Relaxed point defects in LiNd5S8 (I-4)

Each is one defect in a periodic cell, named by the atoms that it adds and removes. Nearby atoms may have rearranged, and its site needn't be the most stable one. Unless it was free, the lattice is the bulk crystal's, which may come from another functional.

One S vacancy (Li4Nd20S31, charge +2), relaxed in r2SCAN:
55
Lattice="-8.5341 8.5341 0 8.5341 8.5341 0 0 8.5341 -8.6206" pbc="T T T"
Li 0.117 8.929 -8.449
S -5.795 16.481 -8.23
S 2.71 16.479 -8.188
S -2.705 17.669 -8.23
S 5.811 17.67 -8.223
Li -0.026 16.643 -8.136
Nd 3.187 10.662 -7.501
Nd 5.312 14.943 -7.485
Nd -3.168 14.953 -7.5
Nd 3.292 19.173 -7.379
S -5.854 13.414 -7.058
S -2.727 12.152 -7.022
S 2.732 13.452 -7.016
S -2.732 20.681 -7.019
Nd -0.004 12.83 -6.515
Nd -0.027 21.407 -6.369
S 0.635 18.677 -6.159
S -0.662 7.025 -6.004
S 0.657 10.079 -6.006
S -0.643 15.548 -5.916
Nd -2.149 9.646 -5.423
Nd -6.366 15.946 -5.444
Nd 2.174 15.93 -5.406
Nd -2.171 18.2 -5.435
S -4.872 10.058 -4.659
S 3.659 10.119 -4.703
S -3.671 15.524 -4.732
S 4.895 15.542 -4.706
Li 4.252 12.826 -4.515
Li -4.273 12.895 -4.334
S -1.537 12.181 -3.939
S 6.993 12.203 -3.907
S -6.986 13.418 -3.914
S 1.561 13.422 -3.941
Nd 1.067 10.7 -3.346
Nd 1.064 19.22 -3.254
Nd -1.072 6.406 -3.204
Nd -1.075 14.881 -3.176
S 1.533 7.913 -2.732
S -1.493 9.217 -2.666
S 1.518 16.446 -2.69
S -1.568 17.713 -2.706
Nd -4.253 8.543 -2.165
Nd 4.23 8.561 -2.153
S -3.543 5.81 -1.647
S -4.968 11.278 -1.635
S -3.574 14.378 -1.605
S 3.274 11.247 -1.489
Nd -2.282 11.611 -1.18
Nd 2.251 14.024 -1.182
Nd 2.124 5.396 -1.141
Nd 6.375 11.687 -1.148
S -0.419 13.614 -0.555
S 0.572 2.763 -0.476
S -0.593 5.807 -0.404

One Nd vacancy (Li4Nd19S32, charge -3), loosely relaxed in r2SCAN:
55
Lattice="-8.5341 8.5341 0 8.5341 8.5341 0 0 8.5341 -8.6206" pbc="T T T"
Li 0.012 8.895 -8.176
S -5.835 16.459 -8.229
S 2.734 16.494 -8.205
S -2.782 17.67 -8.209
S 5.873 17.666 -8.159
Nd -3.169 14.938 -7.525
Nd 5.39 14.949 -7.502
Nd -5.332 19.181 -7.523
Nd 3.214 19.205 -7.483
S -2.693 12.157 -7.053
S -2.666 20.685 -7.071
S 2.716 13.442 -7.013
S -5.801 13.479 -7.032
Nd 0.046 21.291 -6.48
Nd 0.007 12.748 -6.385
S 0.662 10.049 -5.996
S -0.623 6.944 -5.927
S -0.675 15.508 -5.932
S 0.698 18.587 -5.903
Nd -2.096 18.153 -5.476
Nd 2.128 7.498 -5.409
Nd 2.141 15.937 -5.41
Nd -2.079 9.676 -5.343
S 3.744 9.986 -4.829
S 4.9 15.587 -4.759
S -4.847 10.068 -4.715
S -3.69 15.512 -4.748
Li -4.228 12.927 -3.951
Li 3.369 12.122 -3.92
S 7.087 12.167 -3.912
S -1.797 12.276 -3.929
S -6.91 13.374 -3.922
S 1.389 13.469 -3.929
Nd -1.137 6.368 -3.201
Nd -7.381 10.689 -3.211
Nd -1.152 14.906 -3.199
S 1.506 7.81 -2.697
S 1.534 16.442 -2.707
S -1.609 17.699 -2.71
S -1.595 9.115 -2.635
Nd 4.167 8.582 -2.214
Nd -4.288 8.522 -2.143
S -3.649 5.815 -1.638
S -4.846 11.29 -1.623
S 3.716 11.277 -1.576
S -3.656 14.408 -1.618
Nd -1.944 11.611 -1.155
Nd 2.066 13.829 -1.174
Nd 2.099 5.401 -1.129
Nd 6.465 11.694 -1.143
Li 0.48 8.927 -0.827
S 0.651 2.722 -0.446
S -0.623 5.751 -0.432
S -0.612 14.308 -0.438
S 0.713 11.296 -0.329

One interstitial S atom (Li4Nd20S33, charge -2), loosely relaxed in r2SCAN:
57
Lattice="-8.5341 8.5341 0 8.5341 8.5341 0 0 8.5341 -8.6206" pbc="T T T"
Li -0.191 16.916 -8.483
S -5.666 16.473 -8.172
S 2.172 16.452 -8.182
S -2.664 17.694 -8.16
S 4.892 17.763 -8.243
S -0.97 8.925 -7.924
Nd 5.827 15.221 -7.587
Nd 3.18 10.694 -7.457
Nd -3.115 14.937 -7.51
Nd 2.804 19.162 -7.507
S -5.814 13.453 -6.969
S -2.683 12.182 -6.931
S 2.745 13.448 -6.909
S -2.716 20.775 -6.943
Nd 0.032 12.826 -6.37
Nd 0.01 21.298 -6.362
S 0.752 10.204 -5.751
S -0.665 15.528 -5.85
S 0.556 18.591 -5.794
S -0.516 6.813 -5.7
Nd -2.119 9.69 -5.517
Nd 2.181 15.923 -5.44
Nd -6.362 15.968 -5.432
Nd -2.184 18.151 -5.358
Li 4.492 12.874 -4.781
S 4.937 15.546 -4.804
S -4.901 10.095 -4.73
S 3.701 10.138 -4.673
S -3.688 15.491 -4.73
Li -4.345 12.696 -4.526
S -1.592 12.199 -3.849
S -6.875 13.382 -3.819
S 1.486 13.457 -3.847
S 7.012 12.114 -3.743
Nd -1.135 14.877 -3.158
Nd -1.139 6.302 -3.066
Nd -7.381 10.75 -3.149
Nd 1.103 10.73 -3.101
S 1.493 7.887 -2.755
S -1.541 9.184 -2.726
S 1.592 16.456 -2.692
S -1.623 17.59 -2.668
Nd -4.208 8.585 -2.187
Nd 4.131 8.56 -2.191
S -3.633 5.909 -1.616
S -4.856 11.264 -1.571
S 3.545 11.326 -1.594
S -3.607 14.429 -1.512
Nd -2.139 11.721 -1.067
Nd 2.211 13.866 -1.122
Nd 2.12 5.437 -1.013
Nd 6.523 11.219 -0.836
Li -7.753 8.38 -0.512
S -0.494 14.248 -0.451
S 0.775 2.868 -0.39
S 0.491 11.241 -0.354
S -0.625 5.793 -0.33

One interstitial S atom (Li4Nd20S33, charge -1, atomic moments summing to 0.6 μB), loosely relaxed in r2SCAN:
57
Lattice="-8.5341 8.5341 0 8.5341 8.5341 0 0 8.5341 -8.6206" pbc="T T T"
Li -0.119 16.924 -8.441
S 5.035 17.714 -8.316
S -5.737 16.471 -8.188
S 2.325 16.465 -8.184
S -2.689 17.686 -8.148
S -1.191 9.047 -7.899
Nd 3.172 10.675 -7.466
Nd -3.121 14.939 -7.494
Nd 5.741 15.124 -7.525
Nd 2.908 19.17 -7.509
S -2.712 12.154 -6.951
S -5.8 13.455 -6.966
S 2.752 13.444 -6.914
S -2.708 20.755 -6.935
Nd 0.027 12.813 -6.398
Nd 0.034 21.307 -6.377
S -0.656 15.527 -5.864
S 0.728 10.153 -5.786
S 0.587 18.598 -5.828
S -0.529 6.846 -5.735
Nd -2.153 9.704 -5.386
Nd 2.176 15.925 -5.43
Nd -6.362 15.958 -5.423
Nd -2.164 18.158 -5.363
S 4.93 15.548 -4.765
S -4.902 10.094 -4.714
S 3.696 10.113 -4.689
Li 4.482 12.86 -4.749
S -3.67 15.495 -4.715
Li -4.355 12.723 -4.534
S -1.581 12.194 -3.852
S 1.486 13.443 -3.859
S 7.017 12.141 -3.779
S -6.892 13.385 -3.829
Nd -7.376 10.735 -3.153
Nd -1.127 14.884 -3.159
Nd -1.113 6.327 -3.08
Nd 1.111 10.719 -3.118
S 1.501 7.882 -2.738
S -1.534 9.179 -2.664
S 1.583 16.44 -2.685
S -1.584 17.635 -2.641
Nd 4.161 8.538 -2.238
Nd -4.225 8.557 -2.14
S -3.611 5.856 -1.592
S -4.856 11.253 -1.569
S 3.556 11.308 -1.613
S -3.595 14.407 -1.517
Nd -2.127 11.71 -1.063
Nd 2.19 13.858 -1.121
Nd 2.137 5.412 -1.027
Nd 6.466 11.416 -0.956
Li 0.618 16.9 -0.522
S 0.744 2.858 -0.407
S 0.54 11.262 -0.354
S -0.51 14.288 -0.421
S -0.607 5.8 -0.328

One interstitial Nd atom (Li4Nd21S32, charge +3), loosely relaxed in r2SCAN:
57
Lattice="-8.5341 8.5341 0 8.5341 8.5341 0 0 8.5341 -8.6206" pbc="T T T"
Li -0.067 17.023 -8.391
S -5.876 16.395 -8.185
S 2.661 16.421 -8.208
S -2.807 17.674 -8.188
S 5.749 17.687 -8.222
Nd 5.246 15.021 -7.671
Nd 3.046 10.559 -7.534
Nd -3.234 14.922 -7.489
Nd 3.147 19.131 -7.492
S -2.805 12.127 -6.954
S -5.814 13.403 -6.967
S 2.669 13.387 -6.863
S -2.801 20.745 -6.875
Nd 0.081 21.262 -6.518
Nd -0.093 12.741 -6.415
S -0.717 6.907 -5.861
S 0.577 10.015 -5.897
S -0.71 15.49 -5.896
S 0.596 18.58 -5.905
Nd -2.201 9.634 -5.413
Nd -6.448 15.873 -5.398
Nd 2.035 15.998 -5.423
Nd -2.166 18.091 -5.444
Li 6.317 13.842 -5.303
S 4.781 15.453 -4.771
S -4.921 9.997 -4.704
S 3.586 9.994 -4.733
S -3.711 15.53 -4.723
Nd 4.04 12.705 -4.164
Li -4.322 12.781 -4.21
S -1.626 12.153 -3.844
S 6.936 12.24 -3.808
S -7.028 13.36 -3.849
S 1.363 13.369 -3.793
Nd -7.448 10.629 -3.158
Nd -1.207 14.905 -3.163
Nd 0.905 10.575 -3.117
Nd -0.987 6.454 -2.97
S 1.503 7.848 -2.66
S -1.644 9.154 -2.659
S 1.467 16.374 -2.667
S -1.605 17.725 -2.681
Nd 4.209 8.51 -2.177
Nd -4.351 8.5 -2.134
S -3.699 5.749 -1.653
S 3.549 11.256 -1.664
S -3.714 14.294 -1.677
S -4.959 11.224 -1.593
Nd 2.086 5.296 -1.059
Nd -2.187 11.69 -1.061
Nd 6.403 11.655 -1.018
Nd 1.995 13.93 -1.022
S 0.571 2.694 -0.376
S 0.555 11.24 -0.363
S -0.712 14.321 -0.373
S -0.631 5.764 -0.305
Li 8.457 8.534 -0.007

S in place of one Li atom (Li3Nd20S33, charge +1), loosely relaxed in r2SCAN:
56
Lattice="-8.5341 8.5341 0 8.5341 8.5341 0 0 8.5341 -8.6206" pbc="T T T"
Li 0.202 16.748 -8.568
S -8.154 16.689 -8.537
S -6.076 16.594 -8.351
S 2.697 16.489 -8.247
S -3.084 17.605 -8.176
S 5.705 17.679 -8.202
Nd 3.11 10.741 -7.496
Nd -3.057 14.861 -7.452
Nd 3.149 19.217 -7.503
Nd 5.351 14.969 -7.444
S -2.657 20.711 -7.083
S -2.702 12.114 -6.992
S -5.796 13.536 -7.046
S 2.752 13.489 -7.009
Nd 0.021 12.797 -6.471
Nd 0.02 21.367 -6.418
S 0.625 18.629 -5.986
S 0.652 10.112 -5.894
S -0.654 15.544 -5.937
S -0.71 6.94 -5.776
Nd 2.156 15.964 -5.482
Nd -2.187 18.192 -5.456
Nd 2.107 7.471 -5.403
Nd -2.13 9.623 -5.437
S -4.861 10.093 -4.763
S 3.656 10.097 -4.731
S -3.689 15.516 -4.73
S 4.829 15.506 -4.698
Li 4.271 12.736 -4.278
Li -4.293 12.765 -4.343
S 1.534 13.387 -3.951
S -1.558 12.191 -3.882
S 6.961 12.176 -3.882
S -6.985 13.398 -3.912
Nd -7.463 10.669 -3.211
Nd 1.088 10.69 -3.176
Nd -1.086 14.922 -3.241
Nd -1.15 6.345 -3.125
S 1.561 16.4 -2.836
S 1.534 7.886 -2.688
S -1.57 9.154 -2.659
S -1.571 17.697 -2.733
Nd -4.321 8.518 -2.266
Nd 4.27 8.513 -2.16
S -4.97 11.242 -1.671
S -3.602 5.831 -1.567
S 3.617 11.246 -1.625
S -3.48 14.324 -1.556
Nd 2.154 5.366 -1.157
Nd -2.231 11.534 -1.165
Nd 2.22 13.838 -1.237
Nd 6.442 11.594 -1.09
S 0.519 11.553 -0.486
S 0.651 2.865 -0.42
S -0.556 5.853 -0.365
S -0.31 14.763 -0.283

S in place of one Li atom (Li3Nd20S33, charge +3), loosely relaxed in r2SCAN:
56
Lattice="-8.5341 8.5341 0 8.5341 8.5341 0 0 8.5341 -8.6206" pbc="T T T"
Li -0.22 16.833 -8.423
S 6.133 17.393 -8.409
S -2.688 17.631 -8.318
S -5.673 16.41 -8.212
S 2.905 16.541 -8.157
Nd 3.046 10.617 -7.544
Nd -3.192 14.927 -7.469
Nd 2.979 19.282 -7.459
Nd 5.261 14.828 -7.393
S 2.725 13.456 -6.96
S -2.681 20.67 -7.014
S -2.795 12.032 -6.929
S -5.817 13.512 -6.928
Nd 0.011 12.786 -6.455
Nd 0.024 21.357 -6.427
S -0.699 6.939 -5.854
S 0.628 10.076 -5.899
S -0.642 15.547 -5.944
S 0.621 18.636 -5.922
Nd -2.205 18.092 -5.65
Nd -2.121 9.571 -5.414
Nd -6.414 16.005 -5.428
Nd 2.17 15.989 -5.414
S -4.839 10.09 -4.732
S 3.672 10.095 -4.742
S 4.872 15.519 -4.66
S -3.626 15.586 -4.686
Li -4.159 12.657 -4.38
Li 3.937 12.686 -4.405
S -1.535 12.214 -3.875
S 1.531 13.432 -3.895
S -7.162 13.458 -3.86
S 6.816 11.755 -3.81
Nd -1.12 14.891 -3.262
Nd -7.288 10.723 -3.178
Nd 1.108 10.716 -3.172
Nd -1.103 6.474 -3.112
S 7.02 9.851 -2.861
S -1.512 9.199 -2.701
S 1.519 16.44 -2.717
S 1.564 7.922 -2.645
Nd -4.281 8.525 -2.169
Nd 4.238 8.546 -2.198
S -3.554 5.802 -1.629
S -4.911 11.262 -1.627
S -3.565 14.367 -1.586
S 3.668 11.231 -1.522
Nd 2.14 5.401 -1.109
Nd -2.184 11.642 -1.146
Nd 2.223 13.97 -1.135
Nd -2.113 3.361 -0.94
S -0.658 16.588 -0.613
S 0.637 2.863 -0.417
S 0.563 11.622 -0.431
S -0.52 14.484 -0.38
S -0.594 5.853 -0.348

S in place of one Li atom (Li3Nd20S33, charge -1), relaxed in r2SCAN:
56
Lattice="-8.5341 8.5341 0 8.5341 8.5341 0 0 8.5341 -8.6206" pbc="T T T"
Li -0.02 17.116 -8.403
S -5.569 16.264 -8.161
S 2.653 16.426 -8.229
S -2.673 17.669 -8.217
S 5.654 17.718 -8.211
Nd -3.121 14.932 -7.5
Nd 5.441 14.961 -7.528
Nd -5.422 19.067 -7.539
Nd 3.11 19.112 -7.487
S -2.733 12.16 -6.982
S -5.836 13.354 -6.962
S 2.727 13.4 -6.991
S -2.743 20.687 -6.981
Nd -0.02 12.83 -6.366
Nd -0.017 21.279 -6.431
S -0.635 6.958 -5.927
S 0.627 10.12 -5.894
S -0.651 15.532 -5.88
S 0.639 18.566 -5.876
Nd -2.145 9.637 -5.479
Nd -6.384 15.884 -5.442
Nd 2.177 15.888 -5.44
Nd -2.173 18.174 -5.423
S 4.89 15.495 -4.751
S 3.644 10.04 -4.731
S -4.857 10.06 -4.707
S -3.668 15.476 -4.723
Li 4.241 12.76 -4.578
Li -4.287 12.719 -4.473
S -1.577 12.205 -3.866
S 6.94 12.186 -3.897
S 1.538 13.344 -3.888
S -7.021 13.355 -3.867
Nd -1.098 6.356 -3.204
Nd 1.062 10.647 -3.181
Nd -7.459 10.592 -3.087
Nd -1.104 14.927 -3.135
S 1.606 16.293 -2.777
S 1.533 7.861 -2.734
S -1.572 9.161 -2.725
S -1.612 17.717 -2.704
Nd -4.26 8.502 -2.171
Nd 4.237 8.523 -2.172
S -3.616 5.776 -1.635
S 3.512 11.221 -1.62
S -4.918 11.274 -1.594
S -3.611 14.371 -1.605
Nd 6.22 11.715 -1.153
Nd 2.15 5.417 -1.123
Nd -2.121 11.684 -1.084
Nd 2.118 13.881 -1.089
S 0.382 3.112 -0.421
S -0.588 5.833 -0.398
S -7.652 9.666 -0.418
S 0.571 11.167 -0.368
S -0.617 14.212 -0.407

S in place of one Li atom (Li3Nd20S33, charge -3), loosely relaxed in r2SCAN:
56
Lattice="-8.5341 8.5341 0 8.5341 8.5341 0 0 8.5341 -8.6206" pbc="T T T"
Li -0.077 17.217 -8.49
S -5.572 16.261 -8.213
S 2.61 16.545 -8.213
S -2.665 17.678 -8.231
S 5.571 17.592 -8.14
Nd 2.589 10.47 -7.788
Nd -3.076 14.939 -7.551
Nd 5.468 14.875 -7.499
Nd 3.158 19.165 -7.521
S -2.634 12.124 -7.054
S -5.806 13.364 -6.993
S 2.812 13.459 -6.972
S -2.633 20.696 -6.915
Nd 0.019 12.941 -6.414
Nd 0.055 21.272 -6.358
S -0.619 6.93 -5.888
S 0.513 10.183 -5.868
S -0.658 15.55 -5.787
S 0.645 18.584 -5.815
Nd -2.174 9.617 -5.458
Nd -6.358 15.882 -5.483
Nd 2.194 15.932 -5.464
Nd -2.232 18.192 -5.497
S 3.562 10.048 -4.86
S -3.713 15.403 -4.756
S 4.904 15.481 -4.752
S -4.853 10.071 -4.735
Li 4.258 12.662 -4.618
Li -4.349 12.739 -4.144
S 1.551 13.36 -3.894
S 7.006 12.096 -3.773
S -1.629 12.198 -3.837
S -6.979 13.384 -3.828
Nd 1.083 10.7 -3.19
Nd -1.139 6.309 -3.148
Nd -1.097 14.861 -3.091
Nd -7.435 10.573 -2.952
S -1.734 17.554 -2.87
S 1.524 7.941 -2.819
S 1.681 16.293 -2.798
S -1.542 9.159 -2.75
Nd -4.21 8.47 -2.207
Nd 4.203 8.52 -2.226
S -3.588 5.772 -1.63
S -4.887 11.172 -1.638
S 3.668 11.223 -1.633
S -3.621 14.342 -1.587
Nd 2.103 5.686 -1.078
Nd 2.16 13.882 -1.105
Nd 6.632 11.193 -0.984
Nd -2.12 11.616 -1.041
S -8.242 9.347 -0.537
S 0.662 3.581 -0.406
S -0.577 6.34 -0.358
S 0.613 11.158 -0.39
S -0.602 14.147 -0.388

S in place of one Li atom (Li3Nd20S33, charge +2, atomic moments summing to 0.7 μB), loosely relaxed in r2SCAN:
56
Lattice="-8.5341 8.5341 0 8.5341 8.5341 0 0 8.5341 -8.6206" pbc="T T T"
Li -0.242 16.808 -8.359
S 6.196 17.406 -8.297
S -5.693 16.427 -8.222
S 2.966 16.542 -8.161
S -2.702 17.651 -8.232
Nd 3.063 10.619 -7.533
Nd -3.19 14.931 -7.482
Nd 2.98 19.305 -7.463
Nd 5.263 14.83 -7.377
S -2.78 12.019 -7.051
S -2.701 20.673 -7.051
S 2.714 13.45 -6.967
S -5.841 13.516 -6.958
Nd -0.021 12.776 -6.488
Nd -0.013 21.381 -6.346
S -0.649 15.543 -5.966
S 0.607 18.625 -5.97
S 0.623 10.085 -5.897
S -0.683 6.983 -5.83
Nd -2.199 18.19 -5.494
Nd -2.148 9.603 -5.364
Nd -6.403 15.993 -5.422
Nd 2.159 15.993 -5.432
S -4.878 10.097 -4.743
S 3.645 10.112 -4.724
S -3.662 15.549 -4.715
S 4.847 15.536 -4.673
Li -4.19 12.704 -4.454
Li 4.018 12.755 -4.522
S -1.579 12.216 -3.909
S 6.989 12.182 -3.916
S -7.005 13.438 -3.871
S 1.524 13.426 -3.9
Nd -1.109 14.922 -3.292
Nd -7.431 10.705 -3.194
Nd 1.095 10.719 -3.168
Nd -1.099 6.383 -3.143
S -1.537 17.802 -2.752
S 1.554 7.914 -2.653
S -1.535 9.189 -2.676
S 1.544 16.433 -2.73
Nd -4.281 8.523 -2.163
Nd 4.258 8.515 -2.207
S -3.574 5.793 -1.617
S -4.961 11.242 -1.63
S -3.532 14.351 -1.566
S 3.634 11.195 -1.537
Nd -2.222 11.59 -1.171
Nd 6.42 11.776 -1.163
Nd 2.22 13.963 -1.154
Nd 2.14 5.375 -1.127
S 0.601 2.826 -0.428
S -0.589 5.826 -0.369
S 0.523 11.671 -0.449
S -0.508 14.633 -0.327
S -0.484 16.714 -0.262

S in place of one Li atom (Li3Nd20S33, charge -2, atomic moments summing to 0.5 μB), loosely relaxed in r2SCAN:
56
Lattice="-8.5341 8.5341 0 8.5341 8.5341 0 0 8.5341 -8.6206" pbc="T T T"
Li -0.008 17.13 -8.384
S -5.567 16.274 -8.161
S 2.64 16.443 -8.227
S -2.667 17.665 -8.228
S 5.647 17.708 -8.226
Nd 3.089 10.54 -7.525
Nd -3.101 14.935 -7.492
Nd 5.467 14.962 -7.514
Nd 3.105 19.115 -7.468
S -2.735 12.155 -7.003
S -5.84 13.352 -6.978
S 2.731 13.401 -7.002
S -2.746 20.68 -6.991
Nd -0.029 12.831 -6.36
Nd -0.021 21.278 -6.426
S -0.64 6.953 -5.906
S 0.633 10.111 -5.875
S -0.658 15.54 -5.86
S 0.647 18.564 -5.858
Nd -2.134 9.632 -5.505
Nd -6.385 15.885 -5.452
Nd 2.171 15.882 -5.453
Nd -2.17 18.175 -5.44
S -4.831 10.07 -4.704
S 3.664 10.058 -4.733
S -3.684 15.464 -4.721
S 4.874 15.475 -4.741
Li 4.244 12.771 -4.633
Li -4.278 12.721 -4.498
S -1.593 12.226 -3.873
S 6.925 12.2 -3.909
S -7.024 13.346 -3.878
S 1.534 13.341 -3.899
Nd -1.1 6.355 -3.166
Nd 1.073 10.643 -3.156
Nd -7.447 10.586 -3.067
Nd -1.105 14.931 -3.107
S -1.573 9.162 -2.753
S 1.609 16.296 -2.779
S 1.526 7.861 -2.748
S -1.604 17.711 -2.725
Nd -4.254 8.495 -2.164
Nd 4.231 8.518 -2.164
S -3.596 5.764 -1.615
S 3.482 11.221 -1.612
S -4.934 11.26 -1.588
S -3.602 14.352 -1.583
Nd 6.192 11.67 -1.189
Nd 2.163 5.429 -1.144
Nd -2.133 11.679 -1.1
Nd 2.136 13.88 -1.111
S 0.36 3.129 -0.416
S -0.545 5.885 -0.369
S -7.674 9.676 -0.402
S 0.542 11.148 -0.358
S -0.587 14.215 -0.394

S in place of one Nd atom (Li4Nd19S33, charge +1), loosely relaxed in r2SCAN:
56
Lattice="-8.5341 8.5341 0 8.5341 8.5341 0 0 8.5341 -8.6206" pbc="T T T"
S -5.893 16.469 -8.19
S 2.703 16.5 -8.226
S -2.795 17.68 -8.2
S 5.822 17.667 -8.127
Nd -3.224 14.97 -7.59
Nd 5.347 14.936 -7.502
Nd -5.311 19.189 -7.545
Nd 3.193 19.222 -7.475
S -2.752 12.168 -7.043
S 2.682 13.443 -6.996
S -2.718 20.667 -7.035
S -5.783 13.469 -6.93
Nd -0.092 12.883 -6.547
Nd -0.003 21.327 -6.447
S -0.709 7.046 -5.916
S -0.709 15.502 -5.85
S 0.738 18.624 -5.859
S 0.82 10.321 -5.667
Nd 2.13 16.004 -5.521
Nd -1.947 18.22 -5.519
Nd -6.56 15.815 -5.426
Nd -2.164 9.727 -5.327
S 3.826 9.405 -4.76
S -3.762 16.029 -4.839
S -4.884 10.014 -4.67
S 4.807 15.495 -4.732
S 1.69 11.137 -3.919
S 6.954 12.196 -3.916
S -1.864 12.346 -3.947
Li -4.379 12.392 -3.878
S 1.478 13.231 -3.855
Li 4.457 13.156 -3.935
S -7.001 13.302 -3.874
Nd -1.12 6.392 -3.162
Nd -7.447 10.627 -3.111
Nd -1.178 14.917 -3.1
S 1.498 16.207 -2.77
S 1.507 7.779 -2.697
S -1.628 9.131 -2.651
S -1.576 17.701 -2.677
Nd -4.319 8.493 -2.154
Nd 4.168 8.582 -2
S -3.671 5.79 -1.641
S -4.928 11.252 -1.608
S 3.69 11.291 -1.568
S -3.672 14.388 -1.644
Nd -1.981 11.603 -1.164
Nd 2.083 5.389 -1.118
Nd 6.436 11.657 -1.114
Nd 2.064 13.783 -1.041
Li 0.414 8.935 -0.851
S -0.652 5.737 -0.413
S -0.632 14.339 -0.373
S 0.57 2.573 -0.291
S 0.67 11.329 -0.273
Li -0.125 16.962 -0.247

S in place of one Nd atom (Li4Nd19S33, charge +3), loosely relaxed in r2SCAN:
56
Lattice="-8.5341 8.5341 0 8.5341 8.5341 0 0 8.5341 -8.6206" pbc="T T T"
Li 0.169 8.757 -8.338
S -5.748 16.44 -8.156
S -2.688 17.701 -8.2
S 5.574 17.833 -8.192
S 2.605 15.904 -8.052
Nd -3.131 15.031 -7.588
Nd 2.913 18.997 -7.554
Nd 2.963 10.642 -7.515
Nd 5.502 15.017 -7.534
S 2.83 14.025 -7.17
S -5.611 13.231 -7.033
S -2.812 20.743 -6.982
S -2.288 12.356 -6.828
Nd 0.007 21.279 -6.471
S -0.6 6.955 -6.02
S 0.63 9.96 -5.983
S -0.535 15.057 -5.945
S 0.516 18.357 -5.938
S -0.544 12.985 -5.806
Nd -2.126 9.599 -5.485
Nd -6.366 15.959 -5.415
Nd -2.298 18.322 -5.419
Nd 2.195 15.935 -5.17
S -4.895 10.124 -4.774
S -3.559 15.576 -4.786
S 3.587 10.1 -4.727
Li -4.671 12.689 -4.681
S 4.931 15.62 -4.714
S -1.36 12.144 -3.993
S -7.029 13.369 -4.033
S 6.973 12.204 -3.911
Li 4.301 12.836 -3.828
S 1.66 13.42 -3.845
Nd -1.158 6.411 -3.283
Nd 1.163 10.686 -3.263
Nd 1.072 19.159 -3.225
Nd -1.099 15.017 -3.045
S 1.571 7.89 -2.665
S -1.543 9.325 -2.719
S -1.554 17.745 -2.711
S 1.526 16.435 -2.547
Nd 4.301 8.536 -2.275
Nd -4.239 8.598 -2.128
S -3.652 5.806 -1.667
S 3.626 11.226 -1.584
S -4.929 11.276 -1.602
S -3.6 14.366 -1.638
Nd 2.021 5.245 -1.316
Nd -2.046 3.244 -1.11
Nd 2.141 13.845 -1.076
Nd -2.178 11.745 -1.015
S -0.618 5.906 -0.599
S 0.611 2.717 -0.497
Li -0.371 8.55 -0.537
S 0.562 11.184 -0.411
S -0.593 14.243 -0.389

S in place of one Nd atom (Li4Nd19S33, charge -1), loosely relaxed in r2SCAN:
56
Lattice="-8.5341 8.5341 0 8.5341 8.5341 0 0 8.5341 -8.6206" pbc="T T T"
S 2.712 16.549 -8.263
S -5.866 16.507 -8.184
S -2.761 17.665 -8.203
S 5.85 17.673 -8.129
Nd 3.279 10.69 -7.485
Nd -3.189 14.956 -7.536
Nd 5.393 14.956 -7.506
Nd 3.2 19.252 -7.504
S -2.667 20.693 -7.087
S -2.734 12.165 -7.039
S -5.806 13.497 -6.964
S 2.675 13.488 -6.973
Nd -0.067 12.845 -6.52
Nd 0.007 21.325 -6.449
S -0.614 7.028 -5.903
S -0.627 15.492 -5.894
S 0.705 18.633 -5.871
S 0.739 10.296 -5.567
Nd 2.161 16.084 -5.535
Nd -2.045 18.103 -5.471
Nd -6.368 15.961 -5.393
Nd -2.187 9.695 -5.323
S 3.863 10.044 -4.83
S 4.843 15.545 -4.767
S -4.905 10.031 -4.701
S -3.67 15.529 -4.742
S 6.994 12.17 -3.888
S -1.957 12.304 -3.942
Li 4.28 12.316 -3.88
Li -4.306 13.003 -3.927
S -6.978 13.337 -3.865
S 1.342 13.069 -3.781
S 1.057 11.007 -3.625
Nd -1.142 6.376 -3.202
Nd -1.228 14.86 -3.197
Nd -7.391 10.657 -3.15
S 1.518 16.191 -2.793
S 1.494 7.818 -2.717
S -1.659 9.092 -2.633
S -1.535 17.678 -2.647
Nd 4.168 8.615 -2.218
Nd -4.33 8.49 -2.134
S -3.662 5.806 -1.632
S -4.885 11.264 -1.616
S 3.752 11.299 -1.56
S -3.685 14.425 -1.609
Nd -1.968 11.582 -1.175
Nd -2.049 3.129 -1.082
Nd 2.108 5.418 -1.102
Nd 2.087 13.809 -1.072
Li 0.445 8.944 -0.835
S -0.626 5.731 -0.427
S -0.616 14.369 -0.427
Li -0.2 16.967 -0.384
S 0.622 2.58 -0.278
S 0.697 11.332 -0.293

S in place of one Nd atom (Li4Nd19S33, charge -3), loosely relaxed in r2SCAN:
56
Lattice="-8.5341 8.5341 0 8.5341 8.5341 0 0 8.5341 -8.6206" pbc="T T T"
S -5.891 16.475 -8.218
S 2.82 16.456 -8.202
S -2.827 17.644 -8.217
Li 0.071 8.864 -8.124
S 5.959 17.641 -8.127
Nd -3.224 14.93 -7.522
Nd 5.411 14.935 -7.543
Nd -5.331 19.164 -7.547
Nd 3.316 19.171 -7.437
S -2.673 12.161 -7.09
S -5.834 13.437 -7.119
S -2.662 20.674 -7.068
S 2.753 13.423 -7.05
Nd 0.052 21.311 -6.462
Nd 0.007 12.78 -6.423
S 0.667 10.085 -5.989
S -0.715 15.539 -5.96
S -0.617 6.958 -5.924
S 0.698 18.603 -5.896
Nd 2.132 15.96 -5.454
Nd -2.137 18.159 -5.483
Nd 2.107 7.569 -5.394
Nd -2.04 9.684 -5.336
S 3.742 10.133 -4.802
S 4.848 15.415 -4.781
S -3.731 15.567 -4.768
S -4.822 9.971 -4.699
Li 3.825 12.722 -4.744
S 1.419 13.553 -4.097
S -1.895 12.32 -4.013
Li -4.242 13.049 -3.986
S -6.886 13.356 -3.951
S 7.093 12.166 -3.925
Nd -1.143 6.351 -3.222
Nd -7.365 10.673 -3.204
Nd -1.131 14.899 -3.223
S 1.492 7.801 -2.674
S -1.662 9.045 -2.653
S 1.512 16.42 -2.716
S -1.615 17.691 -2.722
Nd 4.14 8.614 -2.224
Nd -4.325 8.485 -2.138
S 0.705 11.415 -2.072
S -4.842 11.273 -1.652
S -3.63 14.424 -1.656
S -3.622 5.796 -1.637
S 3.778 11.246 -1.468
Nd 2.097 13.742 -1.33
Nd 2.144 5.373 -1.17
Nd -1.936 11.606 -1.216
Nd 6.478 11.682 -1.161
Li 0.196 8.397 -0.634
S 0.659 2.752 -0.458
S -0.573 5.826 -0.442
S -0.569 14.17 -0.43
S 0.622 10.789 -0.095
